Relaxed point defects in YOCl (Pmmn)

Each is one defect in a periodic cell, named by the atoms that it adds and removes. Nearby atoms may have rearranged, and its site needn't be the most stable one. Unless it was free, the lattice is the bulk crystal's, which may come from another functional.

One O vacancy (Cl16O15Y16), loosely relaxed in r2SCAN+rVV10:
47
Lattice="0 7.5396 -8.2778 0 7.5396 8.2778 8.3047 7.5396 0" pbc="T T T"
O 3.118 10.364 -8.016
O 7.262 14.138 -8.016
Cl 1.034 8.482 -5.321
Cl 5.186 12.253 -5.341
Cl 3.171 6.582 -2.951
Cl 7.211 14.118 -2.964
Cl 3.156 10.377 -2.947
Cl 7.273 10.364 -2.945
Cl 3.096 14.141 -2.943
Cl 7.2 17.918 -2.947
Y 3.108 4.71 -1.054
Y 3.12 8.483 -1.087
Y 7.266 8.48 -1.052
Y 3.11 12.248 -1.055
Y 7.27 12.251 -1.054
Y 7.26 16.021 -1.08
Y 7.273 19.792 -1.055
Y 3.115 16.023 -1.05
O 5.183 8.478 -0.26
O 5.19 12.251 -0.26
O 5.197 16.025 -0.259
O 1.038 4.699 -0.245
O 1.039 12.264 -0.245
O 3.097 6.612 0.243
O 3.096 10.352 0.25
O 7.288 14.148 0.248
O 7.285 17.896 0.249
O 7.263 10.363 0.261
O 3.118 14.138 0.26
Y 5.181 6.595 1.048
Y 5.182 10.36 1.047
Y 5.201 14.143 1.045
Y 5.198 17.907 1.049
Y 1.039 2.819 1.061
Y 1.041 6.569 1.071
Y 1.037 10.394 1.071
Y 1.038 14.144 1.06
Cl 1.035 8.483 2.931
Cl 5.152 8.475 2.939
Cl 5.187 12.251 2.927
Cl 5.206 16.025 2.937
Cl 1.033 4.688 2.963
Cl 1.025 12.271 2.956
Cl 3.085 10.364 5.335
Cl 7.286 14.139 5.335
O 1.038 8.481 8.024
O 5.19 12.251 8.011

One O vacancy (Cl16O15Y16, charge -2, atomic moments summing to 1.1 μB), loosely relaxed in r2SCAN+rVV10:
47
Lattice="0 7.5396 -8.2778 0 7.5396 8.2778 8.3047 7.5396 0" pbc="T T T"
O 3.117 10.357 -8.033
O 7.264 14.145 -8.03
Cl 5.172 12.251 -5.387
Cl 1.042 8.48 -5.296
Cl 3.573 6.584 -2.917
Cl 3.573 10.379 -2.913
Cl 7.382 10.384 -2.936
Cl 2.984 14.119 -2.935
Cl 6.786 14.126 -2.911
Cl 6.79 17.916 -2.908
Y 3.089 4.755 -1.053
Y 2.935 8.481 -1.08
Y 7.242 8.48 -1.059
Y 3.087 12.207 -1.051
Y 7.294 12.296 -1.052
Y 3.138 16.02 -1.06
Y 7.445 16.021 -1.078
Y 7.295 19.744 -1.05
O 5.178 8.481 -0.268
O 5.191 12.25 -0.28
O 5.203 16.021 -0.266
O 1.039 4.634 -0.224
O 1.039 12.329 -0.223
O 7.264 10.357 0.246
O 3.117 14.145 0.247
O 3.109 6.58 0.29
O 3.11 10.382 0.292
O 7.273 14.121 0.294
O 7.272 17.92 0.296
Y 1.038 2.817 1.042
Y 5.173 6.61 1
Y 5.174 10.351 1.002
Y 1.038 14.142 1.044
Y 5.207 14.15 1.001
Y 5.206 17.89 1.002
Y 1.039 6.605 1.066
Y 1.039 10.357 1.064
Cl 5.115 8.479 2.912
Cl 5.182 12.252 2.891
Cl 5.255 16.019 2.914
Cl 1.022 4.634 2.987
Cl 1.034 8.479 2.992
Cl 1.021 12.328 2.991
Cl 2.989 10.382 5.341
Cl 7.383 14.118 5.344
O 1.038 8.48 8.017
O 5.192 12.25 7.998

One O vacancy (Cl16O15Y16, charge -4), relaxed in r2SCAN+rVV10:
47
Lattice="0 7.5396 -8.2778 0 7.5396 8.2778 8.3047 7.5396 0" pbc="T T T"
O 3.097 10.346 -8.046
O 7.283 14.158 -8.043
Cl 5.184 12.251 -5.421
Cl 1.044 8.482 -5.229
Cl 7.5 10.401 -2.931
Cl 2.871 14.102 -2.934
Cl 3.901 6.613 -2.849
Cl 3.901 10.349 -2.85
Cl 6.462 14.154 -2.842
Cl 6.464 17.887 -2.84
Y 3.011 4.833 -1.077
Y 2.867 8.481 -1.124
Y 7.251 8.481 -1.069
Y 3.012 12.131 -1.078
Y 7.367 12.373 -1.077
Y 3.128 16.022 -1.071
Y 7.509 16.02 -1.122
Y 7.368 19.667 -1.076
O 5.205 8.482 -0.286
O 5.191 12.251 -0.31
O 5.174 16.02 -0.284
O 1.037 4.584 -0.112
O 1.039 12.379 -0.112
O 7.284 10.344 0.234
O 3.096 14.157 0.231
O 3.125 6.586 0.324
O 3.126 10.376 0.323
O 7.255 14.128 0.327
O 7.256 17.914 0.328
Y 5.189 6.601 0.938
Y 5.19 10.362 0.938
Y 5.188 14.14 0.939
Y 5.19 17.901 0.939
Y 1.038 6.628 1.015
Y 1.038 10.334 1.015
Y 1.039 2.8 1.063
Y 1.038 14.163 1.063
Cl 5.13 8.481 2.867
Cl 5.185 12.252 2.856
Cl 5.246 16.021 2.867
Cl 1.031 4.61 3.015
Cl 1.038 8.482 2.977
Cl 1.03 12.353 3.014
Cl 2.872 10.401 5.344
Cl 7.5 14.1 5.346
O 1.038 8.481 8.023
O 5.191 12.252 7.968

One O vacancy (Cl16O15Y16, charge -3, atomic moments summing to 0.5 μB), relaxed in r2SCAN+rVV10:
47
Lattice="0 7.5396 -8.2778 0 7.5396 8.2778 8.3047 7.5396 0" pbc="T T T"
O 3.11 10.364 -8.054
O 7.274 14.163 -8.021
Cl 5.137 12.264 -5.406
Cl 1.046 8.558 -5.267
Cl 3.574 6.597 -2.938
Cl 7.489 10.371 -2.942
Cl 2.966 14.087 -2.924
Cl 6.792 14.14 -2.934
Cl 3.913 10.363 -2.826
Cl 6.45 17.9 -2.818
Y 3.104 4.758 -1.079
Y 2.9 8.523 -1.102
Y 7.247 8.469 -1.063
Y 3.001 12.135 -1.052
Y 7.277 12.3 -1.078
Y 3.133 16.009 -1.064
Y 7.477 16.063 -1.1
Y 7.378 19.672 -1.051
O 1.039 4.639 -0.264
O 5.191 8.483 -0.277
O 5.181 12.248 -0.293
O 5.188 16.022 -0.275
O 1.038 12.386 -0.086
O 7.27 10.365 0.224
O 3.106 6.578 0.255
O 7.275 14.118 0.259
O 3.106 14.162 0.255
O 3.127 10.374 0.352
O 7.253 17.91 0.357
Y 1.038 2.838 1.011
Y 1.039 6.607 1.026
Y 5.178 6.605 0.954
Y 1.038 10.336 1.049
Y 5.182 10.354 0.985
Y 5.201 14.145 0.955
Y 5.198 17.892 0.987
Y 1.038 14.177 1.09
Cl 5.118 8.466 2.89
Cl 5.226 12.264 2.873
Cl 5.259 16.004 2.892
Cl 1.027 4.635 2.972
Cl 1.038 8.439 2.977
Cl 1.027 12.352 3.027
Cl 2.879 10.369 5.335
Cl 7.412 14.086 5.358
O 1.038 8.494 8.022
O 5.201 12.248 7.985

One O vacancy (Cl16O15Y16, charge -1, atomic moments summing to 0.6 μB), relaxed in r2SCAN+rVV10:
47
Lattice="0 7.5396 -8.2778 0 7.5396 8.2778 8.3047 7.5396 0" pbc="T T T"
O 3.123 10.358 -8.025
O 7.266 14.139 -8.026
Cl 5.165 12.229 -5.365
Cl 1.036 8.458 -5.313
Cl 3.124 10.366 -2.955
Cl 7.247 17.904 -2.954
Cl 3.659 6.573 -2.904
Cl 7.292 10.383 -2.939
Cl 2.959 14.136 -2.94
Cl 6.7 14.115 -2.898
Y 3.091 4.747 -1.052
Y 3.047 8.452 -1.083
Y 7.257 8.485 -1.057
Y 3.107 12.246 -1.059
Y 7.29 12.289 -1.052
Y 3.125 16.024 -1.057
Y 7.334 15.991 -1.081
Y 7.274 19.785 -1.058
O 5.181 8.476 -0.265
O 5.184 12.247 -0.268
O 5.201 16.015 -0.263
O 1.039 4.637 -0.236
O 1.038 12.268 -0.244
O 3.082 10.364 0.24
O 7.299 17.904 0.242
O 3.124 6.595 0.287
O 7.258 10.358 0.253
O 3.115 14.138 0.252
O 7.257 14.135 0.29
Y 1.039 6.623 1.023
Y 5.182 6.602 1.039
Y 5.171 10.356 1.008
Y 1.038 14.143 1.042
Y 5.198 14.141 1.041
Y 5.21 17.896 1.009
Y 1.038 2.827 1.056
Y 1.039 10.399 1.107
Cl 1.03 4.698 2.94
Cl 5.123 8.497 2.924
Cl 5.203 12.228 2.914
Cl 5.24 16.037 2.926
Cl 1.036 8.492 2.96
Cl 1.03 12.331 3.007
Cl 3.082 10.382 5.339
Cl 7.409 14.135 5.338
O 1.038 8.481 8.021
O 5.196 12.247 8.009

One O vacancy (Cl16O15Y16, charge +1, atomic moments summing to 0.5 μB), loosely relaxed in r2SCAN+rVV10:
47
Lattice="0 7.5396 -8.2778 0 7.5396 8.2778 8.3047 7.5396 0" pbc="T T T"
O 3.129 10.356 -8.022
O 7.263 14.141 -8.024
Cl 5.181 12.248 -5.355
Cl 1.038 8.479 -5.33
Cl 3.114 6.584 -2.948
Cl 3.121 10.375 -2.948
Cl 7.293 10.369 -2.948
Cl 3.082 14.128 -2.948
Cl 7.24 14.127 -2.947
Cl 7.255 17.912 -2.946
Y 3.114 4.7 -1.059
Y 3.199 8.478 -1.103
Y 7.28 8.479 -1.075
Y 7.278 12.241 -1.061
Y 3.113 12.26 -1.059
Y 3.111 16.017 -1.074
Y 7.195 16.019 -1.098
Y 7.279 19.797 -1.061
O 5.192 8.479 -0.295
O 5.196 12.248 -0.259
O 5.2 16.019 -0.292
O 1.044 4.687 -0.231
O 1.044 12.27 -0.228
O 3.064 6.643 0.248
O 3.065 10.314 0.246
O 7.33 14.183 0.248
O 7.329 17.855 0.249
O 7.263 10.357 0.254
O 3.129 14.142 0.258
Y 1.043 2.792 1.053
Y 1.044 6.464 1.142
Y 5.192 6.598 1.052
Y 5.192 10.36 1.052
Y 1.044 10.489 1.142
Y 5.201 14.137 1.051
Y 1.043 14.168 1.052
Y 5.2 17.9 1.051
Cl 1.047 8.475 2.857
Cl 5.177 8.478 2.928
Cl 5.184 12.249 2.924
Cl 5.206 16.018 2.928
Cl 1.03 4.638 2.988
Cl 1.026 12.32 2.984
Cl 3.087 10.37 5.333
Cl 7.289 14.129 5.329
O 1.043 8.481 8.01
O 5.197 12.25 8.019

One O vacancy (Cl40O39Y40, charge +2), relaxed in r2SCAN+rVV10:
119
Lattice="-4.1523 11.3093 -8.2778 -4.1523 11.3093 8.2778 12.457 3.7698 -8.2778" pbc="T T T"
Cl 5.209 16.01 -13.596
Cl 7.309 10.364 -11.221
Cl 7.357 14.113 -11.247
Cl 3.128 14.154 -11.218
Y 7.255 8.448 -9.353
Y 7.06 16.023 -9.448
Y 7.3 12.222 -9.346
Y -1.04 12.271 -9.331
Y 3.129 12.277 -9.329
Y 3.044 16.031 -9.334
Y 3.122 19.785 -9.309
O 5.16 16.028 -8.587
O 9.33 8.435 -8.546
O 5.191 8.482 -8.544
O 9.338 12.201 -8.453
O -3.114 12.252 -8.531
O 1.052 12.283 -8.54
O 5.251 12.304 -8.537
O 1.014 16.037 -8.514
O 5.252 19.747 -8.53
O 1.038 19.791 -8.519
O 7.24 6.563 -8.023
O 11.409 6.579 -8.024
O 7.273 10.347 -8.034
O -1.027 10.385 -8.024
O 3.141 10.401 -8.022
O -1.044 14.145 -8.008
O 3.133 14.156 -7.989
O 7.418 14.281 -8.047
O 3.128 17.903 -7.978
O 3.142 21.654 -7.995
Y 5.174 6.601 -7.221
Y 9.333 6.551 -7.228
Y 9.336 10.249 -7.214
Y -3.104 10.373 -7.215
Y 1.049 10.413 -7.228
Y 5.207 10.363 -7.221
Y -3.124 14.131 -7.215
Y 1.028 14.148 -7.198
Y 5.203 14.142 -7.218
Y 1.022 17.916 -7.189
Y 5.202 17.907 -7.214
Y 1.054 21.667 -7.189
Y 5.218 21.685 -7.212
Cl 5.074 4.695 -5.347
Cl 9.353 8.413 -5.319
Cl -3.102 8.475 -5.336
Cl 5.191 8.482 -5.342
Cl 1.025 8.552 -5.318
Cl -3.114 12.252 -5.329
Cl 1.019 12.263 -5.318
Cl 5.307 12.268 -5.346
Cl -3.13 16.028 -5.335
Cl 1.025 16.027 -5.31
Cl 5.258 16.022 -5.341
Cl 1.039 19.792 -5.302
Cl 5.311 19.77 -5.341
Cl 1.047 23.556 -5.311
Cl 9.349 12.058 -5.215
Cl -1.147 10.343 -2.963
Cl -5.086 14.162 -2.964
Cl -1.136 14.159 -2.967
Cl 3.064 2.845 -2.943
Cl -1.091 6.606 -2.935
Cl 3.122 6.617 -2.922
Cl 7.294 6.599 -2.931
Cl 7.259 10.346 -2.922
Cl 3.09 10.365 -2.931
Cl 3.098 14.12 -2.941
Cl 7.318 14.119 -2.943
Cl -5.138 17.897 -2.935
Cl -1.08 17.909 -2.943
Cl 3.122 17.877 -2.947
Cl -1.046 21.705 -2.947
Y -0.831 12.249 -1.169
Y -1.04 4.679 -1.068
Y -1.074 8.453 -1.059
Y 3.185 12.242 -1.056
Y 3.1 15.996 -1.051
Y 7.27 16.002 -1.054
Y -5.154 16.05 -1.059
Y -1.07 16.051 -1.068
Y -5.187 19.824 -1.068
Y -1.026 19.825 -1.076
Y 3.093 4.722 -1.043
Y 3.108 8.488 -1.031
Y 7.289 12.242 -1.043
O 1.021 4.713 -0.254
O 0.978 8.526 -0.252
O 1.07 12.245 -0.31
O 0.979 15.97 -0.259
O 5.177 15.991 -0.262
O -7.249 19.79 -0.254
O -3.101 19.838 -0.268
O 5.215 12.236 -0.237
O -3.109 16.073 -0.176
O -1.058 6.577 0.25
O -1.19 10.507 0.234
O -5.037 13.995 0.234
O -1.188 13.992 0.231
O -1.043 17.926 0.244
O 3.087 6.619 0.283
O 3.102 10.37 0.299
O 3.096 14.117 0.288
O 7.273 14.128 0.269
O -5.17 17.926 0.25
Y 1.011 6.588 1.066
Y 1.027 10.366 1.064
Y 1.026 14.131 1.059
Y 5.201 14.125 1.079
Y -3.107 18.024 1.064
Y -3.116 10.113 1.261
Y -3.112 14.391 1.261
Cl -3.11 12.252 2.792
Cl 0.918 8.502 2.937
Cl 0.975 12.25 2.937
Cl -3.123 16.215 3.062
Cl -1.094 10.386 5.324
Cl -5.132 14.117 5.324
